Relaxed surfaces of ReIr2O6 (P42/mnm)

Miller indices refer to the conventional cell with roughly a = 4.5 Å, c = 9.4 Å. A slab's termination, or an adsorbate's site, needn't be the most stable one. Unless it was free, the lattice is the bulk crystal's, which may come from another functional.

A (110) slab (32 Ir, 96 O and 16 Re atoms), relaxed in r2SCAN:
144
Lattice="9.4492 0 0 0 12.8207 0 0 0 28.0202" pbc="T T F"
O 0 0.006 7.255
O 0 6.416 7.255
O 3.204 3.209 8.078
O 6.245 3.209 8.078
O 3.204 9.619 8.078
O 6.245 9.619 8.078
Re 0 0.003 8.946
Re 0 6.413 8.946
O 4.725 1.244 9.096
Re 4.725 3.21 9.057
O 4.725 5.175 9.095
O 4.725 7.655 9.096
Re 4.725 9.62 9.057
O 4.725 11.585 9.095
O 1.515 1.225 9.203
O 7.934 1.225 9.203
Ir 1.488 3.208 9.237
Ir 7.961 3.208 9.237
O 1.516 5.193 9.201
O 7.934 5.193 9.201
O 1.515 7.635 9.203
O 7.934 7.635 9.203
Ir 1.488 9.619 9.237
Ir 7.961 9.619 9.237
O 1.516 11.603 9.201
O 7.934 11.603 9.201
Ir 3.128 0.004 9.262
Ir 6.321 0.004 9.262
Ir 3.128 6.414 9.262
Ir 6.321 6.414 9.262
O 0 3.209 10.487
O 3.336 3.209 10.456
O 6.113 3.209 10.456
O 0 9.62 10.487
O 3.336 9.62 10.456
O 6.113 9.62 10.456
O 0 0.002 11.11
O 0 6.412 11.11
O 3.197 0.002 11.22
O 6.252 0.002 11.22
O 3.197 6.413 11.22
O 6.252 6.413 11.22
Ir 1.557 0.003 12.384
Re 4.725 0.002 12.397
Ir 7.892 0.003 12.384
O 4.725 1.935 12.441
O 1.531 1.992 12.399
O 7.918 1.992 12.399
Re 0 3.208 12.432
Ir 3.159 3.208 12.41
Ir 6.29 3.208 12.41
O 1.531 4.424 12.4
O 7.918 4.424 12.4
O 4.725 4.48 12.442
Ir 1.557 6.413 12.384
Re 4.725 6.413 12.397
Ir 7.892 6.413 12.384
O 4.725 8.345 12.441
O 1.531 8.402 12.399
O 7.918 8.402 12.399
Re 0 9.618 12.432
Ir 3.159 9.618 12.41
Ir 6.29 9.618 12.41
O 1.531 10.834 12.4
O 7.918 10.834 12.4
O 4.725 10.891 12.442
O 3.168 0.003 13.62
O 6.281 0.003 13.62
O 3.168 6.413 13.62
O 6.281 6.413 13.62
O 0 0.003 13.656
O 0 6.413 13.656
O 0 3.207 14.362
O 3.168 3.207 14.397
O 6.281 3.207 14.397
O 0 9.618 14.362
O 3.168 9.617 14.397
O 6.281 9.617 14.397
Re 0 0.002 15.586
Ir 3.159 0.002 15.607
Ir 6.29 0.002 15.607
O 1.531 1.218 15.619
O 7.919 1.218 15.619
O 4.725 1.275 15.577
Ir 1.557 3.207 15.634
Re 4.725 3.207 15.621
Ir 7.892 3.207 15.634
O 4.725 5.14 15.575
O 1.531 5.197 15.618
O 7.918 5.197 15.618
Re 0 6.412 15.586
Ir 3.159 6.412 15.607
Ir 6.29 6.412 15.607
O 1.531 7.628 15.619
O 7.919 7.628 15.619
O 4.725 7.685 15.577
Ir 1.557 9.618 15.634
Re 4.725 9.618 15.621
Ir 7.892 9.618 15.634
O 4.725 11.55 15.575
O 1.531 11.607 15.618
O 7.918 11.607 15.618
O 3.197 3.207 16.798
O 6.252 3.207 16.798
O 3.197 9.618 16.798
O 6.252 9.618 16.798
O 0 3.209 16.908
O 0 9.619 16.908
O 0 0.001 17.531
O 0 6.411 17.531
O 3.336 0.001 17.562
O 6.113 0.001 17.562
O 3.336 6.411 17.562
O 6.113 6.411 17.562
Ir 1.488 0.002 18.781
Ir 7.961 0.002 18.781
O 1.515 1.986 18.812
O 7.934 1.986 18.812
Ir 3.128 3.207 18.755
Ir 6.321 3.207 18.755
O 1.515 4.428 18.819
O 7.934 4.428 18.819
Ir 1.488 6.413 18.781
Ir 7.961 6.413 18.781
O 1.515 8.396 18.812
O 7.934 8.396 18.812
Ir 3.128 9.618 18.755
Ir 6.321 9.618 18.755
O 1.515 10.839 18.819
O 7.934 10.839 18.819
O 4.725 1.967 18.92
O 4.725 4.447 18.924
O 4.725 8.377 18.92
O 4.725 10.857 18.924
Re 4.725 0.002 18.961
Re 4.725 6.412 18.961
Re 0 3.206 19.072
Re 0 9.617 19.072
O 3.204 0.003 19.94
O 6.245 0.003 19.94
O 3.204 6.413 19.94
O 6.245 6.413 19.94
O 0 3.201 20.763
O 0 9.612 20.763

A (110) slab (32 Ir, 96 O and 16 Re atoms), relaxed in r2SCAN:
144
Lattice="9.4492 0 0 0 12.8207 0 0 0 26.6612" pbc="T T F"
O 0 0.004 7.314
O 3.214 0.002 7.308
O 6.235 0.002 7.308
O 0 6.415 7.314
O 3.214 6.412 7.308
O 6.235 6.412 7.308
Re 4.725 0.005 8.295
O 4.725 1.96 8.3
O 4.725 4.456 8.304
Re 4.725 6.415 8.295
O 4.725 8.37 8.3
O 4.725 10.866 8.304
Ir 3.14 3.209 8.432
Ir 6.309 3.209 8.432
Ir 3.14 9.62 8.432
Ir 6.309 9.62 8.432
Ir 1.554 0.003 8.488
Ir 7.895 0.003 8.488
O 1.509 2.004 8.493
O 7.94 2.004 8.493
O 1.507 4.416 8.494
O 7.942 4.416 8.494
Ir 1.554 6.414 8.488
Ir 7.895 6.414 8.488
O 1.509 8.414 8.493
O 7.94 8.414 8.493
O 1.507 10.827 8.494
O 7.942 10.827 8.494
Re 0 3.209 8.715
Re 0 9.619 8.715
O 3.292 0.003 9.701
O 6.157 0.003 9.701
O 3.292 6.414 9.701
O 6.157 6.414 9.701
O 0 0.004 9.772
O 0 6.414 9.772
O 0 3.21 10.555
O 3.218 3.208 10.574
O 6.232 3.208 10.574
O 0 9.62 10.555
O 3.218 9.618 10.574
O 6.232 9.618 10.574
Re 0 0.002 11.707
Ir 3.161 0.001 11.692
Ir 6.288 0.001 11.692
O 1.534 1.214 11.724
O 7.915 1.214 11.724
O 4.725 1.269 11.716
Re 4.725 3.206 11.72
O 4.725 5.145 11.717
O 1.533 5.2 11.724
O 7.916 5.2 11.724
Re 0 6.412 11.707
Ir 3.161 6.412 11.692
Ir 6.288 6.412 11.692
O 1.534 7.624 11.724
O 7.915 7.624 11.724
O 4.725 7.679 11.716
Re 4.725 9.617 11.72
O 1.533 11.61 11.724
O 4.725 11.556 11.717
O 7.916 11.61 11.724
Ir 1.602 3.207 11.788
Ir 7.847 3.207 11.788
Ir 1.602 9.617 11.788
Ir 7.847 9.617 11.788
O 0 3.206 13.033
O 3.204 3.207 12.995
O 6.245 3.207 12.995
O 0 9.616 13.033
O 3.204 9.617 12.995
O 6.245 9.617 12.995
O 0 0.001 13.637
O 0 6.411 13.637
O 3.204 0.001 13.691
O 6.245 0.001 13.691
O 3.204 6.412 13.691
O 6.245 6.412 13.691
Ir 1.59 0.001 14.892
Ir 7.86 0.001 14.892
Ir 1.59 6.411 14.892
Ir 7.86 6.411 14.892
Re 4.725 0.001 14.956
O 4.725 1.932 14.973
O 1.532 1.994 14.95
O 7.917 1.994 14.95
Re 0 3.206 14.956
Ir 3.159 3.206 14.982
Ir 6.29 3.206 14.982
O 1.531 4.417 14.95
O 7.918 4.417 14.95
O 4.725 4.479 14.974
Re 4.725 6.411 14.956
O 4.725 8.343 14.973
O 1.532 8.405 14.95
O 7.917 8.405 14.95
Re 0 9.617 14.956
Ir 3.159 9.616 14.982
Ir 6.29 9.616 14.982
O 1.531 10.828 14.95
O 7.918 10.828 14.95
O 4.725 10.89 14.974
O 3.195 0.001 16.124
O 6.254 0.001 16.124
O 0 6.409 16.131
O 3.195 6.411 16.124
O 6.254 6.411 16.124
O 0 12.819 16.131
O 0 3.205 16.898
O 0 9.615 16.898
O 3.294 3.204 16.958
O 6.156 3.204 16.958
O 3.294 9.615 16.958
O 6.156 9.615 16.958
Re 0 0.001 17.972
Re 0 6.412 17.972
Ir 3.137 0 18.115
Ir 6.312 0 18.115
Ir 3.137 6.411 18.115
Ir 6.312 6.411 18.115
O 1.507 1.216 18.173
O 7.942 1.216 18.173
Ir 1.555 3.207 18.177
Ir 7.894 3.207 18.177
O 1.507 5.195 18.166
O 7.942 5.195 18.166
O 1.507 7.626 18.173
O 7.942 7.626 18.173
Ir 1.555 9.617 18.177
Ir 7.894 9.617 18.177
O 1.507 11.605 18.166
O 7.942 11.605 18.166
O 4.725 1.248 18.265
Re 4.725 3.205 18.332
O 4.725 5.164 18.261
O 4.725 7.658 18.265
Re 4.725 9.616 18.332
O 4.725 11.574 18.261
O 3.226 3.208 19.348
O 6.223 3.208 19.348
O 3.226 9.618 19.348
O 6.223 9.618 19.348
O 0 3.209 19.365
O 0 9.619 19.365

A (112) slab (32 Ir, 96 O and 16 Re atoms, net moment 2.7 μB), relaxed in r2SCAN:
144
Lattice="12.8207 0 0 -6.4089 11.4184 0 0 0 26.1965" pbc="T T F"
O 4.503 6.401 6.731
O 0.06 2.035 7.165
O 6.414 2.146 7.17
O 6.073 8.927 7.515
O -0.08 9.071 7.498
Ir 5.875 5.749 7.793
O 1.823 7.47 7.902
O 7.603 6.786 8.227
Ir 1.192 5.7 8.311
O -1.391 7.006 8.337
Ir -3.273 6.859 8.373
Ir 3.68 6.963 8.371
Re 0.067 8.009 8.809
Re 0.034 2.08 8.854
Re 6.402 2.095 8.864
O 0.138 4.207 8.898
Re 6.268 8.015 8.915
O 6.446 4.294 8.951
O 1.833 2.308 9.143
O 4.607 2.41 9.083
O 8.21 2.369 9.106
O 11.045 2.42 9.051
O -0.026 0.355 9.346
O 6.39 0.363 9.299
O 1.224 9.143 9.943
Ir 9.631 3.413 9.981
Ir 3.201 3.459 9.99
Ir -3.226 9.05 10.039
O -1.188 9.07 9.982
O 7.58 9.121 9.962
O -3.186 11.07 9.951
O 3.248 11.105 9.99
Ir 3.229 9.093 10.094
O 5.181 9.142 10.11
O -3.272 7.111 10.249
O 3.192 7.148 10.302
O 0.037 6.779 10.722
O 6.401 6.77 10.701
Ir 0.008 10.476 10.838
O 8.398 4.732 10.935
O -1.971 4.769 10.874
Ir 0.017 4.77 10.851
O 4.428 4.795 10.9
Ir 6.415 4.761 10.863
Ir 6.413 10.502 10.887
O -0.002 2.806 10.988
O 6.4 2.793 10.974
O 1.998 4.749 10.995
Re 3.219 0.336 11.649
O 3.249 2.278 11.56
O 9.634 2.297 11.59
O 1.282 0.4 11.712
O 5.16 0.367 11.726
O 7.675 0.388 11.704
Re 9.618 0.353 11.693
O 11.563 0.391 11.765
Re -3.198 5.973 11.806
Re 3.211 6.023 11.821
O -3.209 9.81 11.941
O 3.158 9.846 12.009
O 0.035 9.396 12.506
O 6.434 9.394 12.53
Ir 0.02 1.704 12.609
Ir 6.424 1.693 12.597
O -1.975 7.297 12.597
O 4.436 7.312 12.649
O 8.403 7.274 12.633
Ir 0.002 7.376 12.613
Ir 6.42 7.369 12.617
O 1.987 7.294 12.673
O -0.038 5.361 12.773
O 6.402 5.356 12.781
O 3.264 4.949 13.413
O 9.668 4.944 13.41
Ir 3.236 2.933 13.529
Ir 9.641 2.932 13.547
O -1.195 3.005 13.549
O 1.251 3.028 13.507
O 5.217 3.004 13.536
O 7.652 3.013 13.52
Ir -3.192 8.6 13.527
O 3.202 0.909 13.591
O 9.6 0.913 13.63
Ir 3.214 8.62 13.571
O 0.033 0.466 14.158
O 6.448 0.483 14.17
Re 0.029 4.321 14.363
Re 6.435 4.315 14.376
O -4.453 9.906 14.412
O -1.926 9.934 14.358
O 4.485 9.941 14.402
O 1.955 9.92 14.455
Re 0.016 9.963 14.458
Re 6.428 9.959 14.468
O -0.022 8.026 14.575
O 6.409 8.02 14.57
O 1.255 5.577 15.194
O 7.659 5.575 15.21
O -3.156 7.506 15.16
O 3.264 7.507 15.182
Ir -3.181 11.229 15.242
O -1.174 5.529 15.313
Ir 3.241 5.534 15.335
O 5.231 5.533 15.314
Ir 9.65 5.536 15.337
Ir 3.238 11.245 15.289
O 3.231 3.51 15.423
O 9.633 3.504 15.446
O 0.098 3.15 15.893
O 6.477 3.157 15.909
O 4.458 1.218 16.012
Ir 0.045 1.21 16.072
Ir 6.448 1.212 16.085
O 10.871 1.226 16.051
O 2.018 1.143 16.187
Ir 0.063 6.895 16.18
Ir 6.458 6.905 16.181
O -0.009 10.624 16.162
O 6.419 10.618 16.175
O 8.454 1.163 16.268
O -3.135 9.972 16.786
O 3.281 9.993 16.829
O 1.445 8.02 17.025
O 7.852 8.007 17.032
O -1.361 7.935 17.081
O 5.055 7.953 17.091
Re 3.305 2.141 17.292
Re 9.698 2.247 17.299
O -3.212 6.132 17.27
O 3.212 6.159 17.262
Re -3.158 8.258 17.297
Re 3.251 8.267 17.308
O -1.69 3.401 17.724
Ir 0.153 3.295 17.827
Ir 6.449 3.35 17.848
O 4.585 3.429 17.822
Ir 2.307 4.612 17.865
Ir 8.714 4.568 17.873
O 3.595 1.003 18.505
O 8.169 2.82 18.514
O 10.105 1.189 18.557
O 1.855 2.896 18.621
O -3.186 8.321 18.986
O 3.221 8.3 18.999

A (111) slab (32 Ir, 96 O and 16 Re atoms), relaxed in r2SCAN with the first 56 atoms held:
144
Lattice="10.4803 0 0 -3.9218 12.2061 0 0 0 26.312" pbc="T T F"
O 2.32 4.114 10.924
O 0.359 10.217 10.924
O 8.302 1.393 11.292
O 7.56 3.706 11.292
Ir 7.003 5.618 11.31
O 6.341 7.496 11.292
O 5.599 9.809 11.292
Ir 5.042 11.721 11.31
O 3.062 0.986 11.659
O 1.101 7.089 11.659
Ir 9.394 3.02 11.813
Ir 7.433 9.123 11.813
O 5.192 5.036 11.999
O 3.231 11.14 11.999
Re 1.318 0.426 12.321
O 0.724 2.275 12.321
O -0.048 4.68 12.321
Re -0.643 6.529 12.321
O -1.237 8.378 12.321
O -2.009 10.783 12.321
O 5.964 1.918 12.642
O 4.003 8.021 12.642
Ir 1.763 3.935 12.828
Ir -0.198 10.038 12.828
O 8.094 5.969 12.981
O 6.133 12.072 12.981
Ir 4.154 1.336 13.331
O 3.597 3.249 13.349
O 2.853 5.561 13.349
Ir 2.193 7.439 13.331
O 1.636 9.352 13.349
O 0.893 11.664 13.349
O 8.837 2.841 13.717
O 6.876 8.945 13.717
Re 4.598 4.846 13.838
Re 2.637 10.949 13.838
O 2.32 0.748 13.96
O 0.359 6.851 13.96
O 7.56 0.34 14.328
Ir 7.003 2.252 14.346
O 6.341 4.13 14.327
O 5.599 6.443 14.328
Ir 5.042 8.355 14.346
O 4.381 10.234 14.327
O 1.101 3.723 14.695
O -0.86 9.826 14.695
Ir 7.433 5.757 14.848
Ir 5.472 11.86 14.848
O 5.192 1.671 15.034
O 3.231 7.774 15.034
O -0.048 1.314 15.356
Re -0.643 3.163 15.356
O -1.237 5.012 15.356
O -2.009 7.417 15.356
Re -2.603 9.266 15.356
O -3.198 11.116 15.356
O 6.964 0.256 7.283
O 5.807 3.85 7.285
O 5.003 6.359 7.283
O 3.846 9.953 7.285
Ir 6.168 1.984 7.421
Ir 4.208 8.087 7.421
O 0.253 3.449 7.65
O -1.707 9.552 7.65
O 4.388 1.407 7.866
Re 6.404 5.426 7.869
O 2.427 7.51 7.866
Re 4.443 11.529 7.869
O 9.468 0.943 8.114
Ir 8.847 2.844 8.071
O 8.244 4.751 8.113
O 7.507 7.046 8.115
Ir 6.887 8.947 8.071
O 6.283 10.854 8.113
Ir 0.825 0.267 8.698
O 2.951 4.316 8.689
Ir -1.136 6.37 8.698
O 0.991 10.419 8.689
O 7.226 2.323 8.992
O 5.265 8.427 8.992
O 1.912 1.919 9.138
Re 1.267 3.776 9.134
O 0.709 5.66 9.137
O -0.049 8.022 9.138
Re -0.694 9.879 9.134
O -1.251 11.763 9.137
O 5.938 5.276 9.644
O 3.977 11.379 9.644
Ir 3.737 1.202 9.67
Ir 1.776 7.305 9.671
O -0.194 3.306 10.12
O -2.155 9.409 10.12
O 5.532 0.506 10.298
O 4.791 2.814 10.297
Ir 4.095 4.684 10.305
O 3.571 6.609 10.298
O 2.83 8.917 10.297
Ir 2.135 10.787 10.305
O 0.315 0.103 10.724
O -1.646 6.206 10.724
Re 6.54 2.103 10.835
Re 4.579 8.206 10.835
O 4.077 4.684 15.641
O 2.116 10.787 15.641
Ir 1.734 0.561 15.901
O 8.053 2.582 15.927
Ir -0.227 6.664 15.901
O 6.092 8.685 15.927
O 2.878 2.198 16.326
Ir 2.319 4.119 16.314
O 1.657 6.005 16.343
O 0.917 8.302 16.326
Ir 0.358 10.222 16.314
O -0.304 12.109 16.343
O 6.879 5.585 16.786
O 4.918 11.688 16.786
O 0.618 3.573 16.936
O -1.343 9.676 16.936
Re 4.538 1.474 17.046
Re 2.578 7.577 17.046
O 6.347 0.763 17.338
O 5.616 3.095 17.32
O 4.386 6.866 17.338
O 3.656 9.198 17.32
Ir 5.02 4.987 17.367
Ir 3.059 11.09 17.367
O 0.8 0.255 17.65
O -1.161 6.359 17.65
Ir -0.764 3.119 18.001
O 3.286 4.433 17.958
Ir -2.725 9.222 18.001
O 1.325 10.536 17.958
Ir 7.303 2.344 18.113
Ir 5.342 8.447 18.113
Re 7.764 5.842 18.468
Re 5.803 11.945 18.468
O 4.008 1.328 18.646
O 2.047 7.431 18.646
O 9.014 1.532 18.931
O 7.054 7.635 18.931
O 8.239 3.99 18.976
O 6.088 5.308 18.991
O 6.278 10.093 18.976
O 4.127 11.411 18.991

A (103) slab (32 Ir, 96 O and 16 Re atoms), relaxed in r2SCAN:
144
Lattice="9.0646 0 0 0 16.5603 0 0 0 23.9729" pbc="T T F"
O 3.167 0.984 7.329
O 7.699 0.984 7.329
O 3.632 9.264 7.329
O 8.164 9.264 7.329
O 3.696 3.791 7.448
O 8.228 3.791 7.448
O 3.264 6.465 7.425
O 7.796 6.465 7.425
O 3.102 12.071 7.448
O 7.635 12.071 7.448
O 3.535 14.745 7.425
O 8.067 14.745 7.425
Ir 2.357 2.468 8.131
Ir 6.889 2.468 8.131
Ir 2.348 8.08 8.057
Ir 6.881 8.08 8.057
Ir 4.442 10.748 8.131
Ir 8.974 10.748 8.131
Ir 4.45 16.36 8.057
Ir 8.982 16.36 8.057
Re 4.398 5.271 8.185
Re 8.93 5.271 8.185
Re 2.4 13.551 8.185
Re 6.933 13.551 8.185
O 0.869 1.39 8.916
O 5.401 1.39 8.916
O 1.367 4.211 8.87
O 5.9 4.211 8.87
O 0.928 6.905 8.878
O 5.46 6.905 8.878
O 1.397 9.67 8.916
O 5.929 9.67 8.916
O 0.899 12.491 8.87
O 5.431 12.491 8.87
O 1.338 15.185 8.878
O 5.87 15.185 8.878
O 3.158 2.791 9.928
O 7.69 2.791 9.928
O 3.718 5.535 9.916
O 8.25 5.535 9.916
O 3.641 11.071 9.928
O 8.173 11.071 9.928
O 3.081 13.815 9.916
O 7.613 13.815 9.916
O 3.639 0.122 10.035
O 8.171 0.122 10.035
O 3.159 8.402 10.035
O 7.692 8.402 10.035
Re 0.014 1.641 10.679
Re 4.546 1.641 10.679
Ir 2.253 4.417 10.691
Ir 6.786 4.417 10.691
Ir 0.041 7.185 10.684
Ir 4.574 7.185 10.684
Re 2.252 9.921 10.679
Re 6.785 9.921 10.679
Ir 0.013 12.697 10.691
Ir 4.545 12.697 10.691
Ir 2.225 15.465 10.684
Ir 6.757 15.465 10.684
O 0.835 3.251 11.45
O 5.367 3.251 11.45
O 1.432 11.531 11.45
O 5.964 11.531 11.45
O 1.386 0.554 11.474
O 5.919 0.554 11.474
O 1.43 6.056 11.532
O 5.962 6.056 11.532
O 0.88 8.834 11.474
O 5.412 8.834 11.474
O 0.836 14.336 11.532
O 5.368 14.336 11.532
O 3.698 1.839 12.439
O 8.23 1.839 12.439
O 3.101 10.119 12.439
O 7.633 10.119 12.439
O 3.101 4.645 12.522
O 7.633 4.645 12.522
O 3.649 7.342 12.497
O 8.181 7.342 12.497
O 3.698 12.925 12.522
O 8.23 12.925 12.522
O 3.149 15.622 12.497
O 7.682 15.622 12.497
Ir 2.31 0.709 13.287
Ir 6.843 0.709 13.287
Ir 4.519 3.477 13.28
Ir 9.051 3.477 13.28
Re 2.277 6.254 13.293
Re 6.81 6.254 13.293
Ir 4.488 8.989 13.287
Ir 9.02 8.989 13.287
Ir 2.279 11.758 13.28
Ir 6.812 11.758 13.28
Re 4.521 14.534 13.293
Re 9.053 14.534 13.293
O 1.37 7.772 13.934
O 5.902 7.772 13.934
O 0.896 16.052 13.934
O 5.429 16.052 13.934
O 0.891 5.103 14.045
O 5.423 5.103 14.045
O 1.376 13.383 14.045
O 5.908 13.383 14.045
O 1.449 2.356 14.056
O 5.981 2.356 14.056
O 0.818 10.636 14.056
O 5.35 10.636 14.056
O 3.194 0.988 15.097
O 7.726 0.988 15.097
O 3.631 3.684 15.102
O 8.164 3.684 15.102
O 3.131 6.502 15.056
O 7.664 6.502 15.056
O 3.604 9.268 15.097
O 8.137 9.268 15.097
O 3.167 11.964 15.102
O 7.699 11.964 15.102
O 3.667 14.782 15.056
O 8.199 14.782 15.056
Re 2.13 2.623 15.785
Re 6.662 2.623 15.785
Ir 0.087 5.426 15.841
Ir 4.619 5.426 15.841
Re 0.137 10.904 15.785
Re 4.669 10.904 15.785
Ir 2.179 13.706 15.841
Ir 6.711 13.706 15.841
Ir 2.183 8.094 15.918
Ir 6.715 8.094 15.918
Ir 0.083 16.374 15.918
Ir 4.616 16.374 15.918
O 1.428 4.104 16.524
O 5.96 4.104 16.524
O 0.838 12.384 16.524
O 5.37 12.384 16.524
O 0.997 1.43 16.552
O 5.529 1.43 16.552
O 0.894 6.913 16.641
O 5.427 6.913 16.641
O 1.269 9.71 16.552
O 5.801 9.71 16.552
O 1.372 15.193 16.641
O 5.904 15.193 16.641
